Relaxed crystal structures

Mn24Pd5 (C2), relaxed in r2SCAN:
{"group": "C2", "cell": {"a": 13.304, "b": 9.347, "c": 9.437, "beta": 134.76}, "sites": [["Mn", "4c", 0.0387, 0, 0.4009], ["Mn", "4c", 0.0432, 0.2864, 0.6799], ["Mn", "4c", 0.0863, 0.5529, 0.8038], ["Mn", "4c", 0.0869, 0.7397, 0.3603], ["Mn", "4c", 0.0895, 0.3727, 0.002], ["Mn", "4c", 0.0904, 0.9314, 0.1737], ["Mn", "4c", 0.1356, 0.1846, 0.2784], ["Mn", "4c", 0.1394, 0.7813, 0.6727], ["Mn", "4c", 0.1409, 0.5006, 0.5988], ["Mn", "4c", 0.1487, 0.1142, 0.9997], ["Mn", "4c", 0.2154, 0.2333, 0.6223], ["Mn", "4c", 0.2173, 0.0492, 0.8002], ["Pd", "2a", 0, 0.6485, 0], ["Pd", "4c", 0.1821, 0.8326, 0.9932], ["Pd", "4c", 0.1841, 0.4621, 0.37]]}
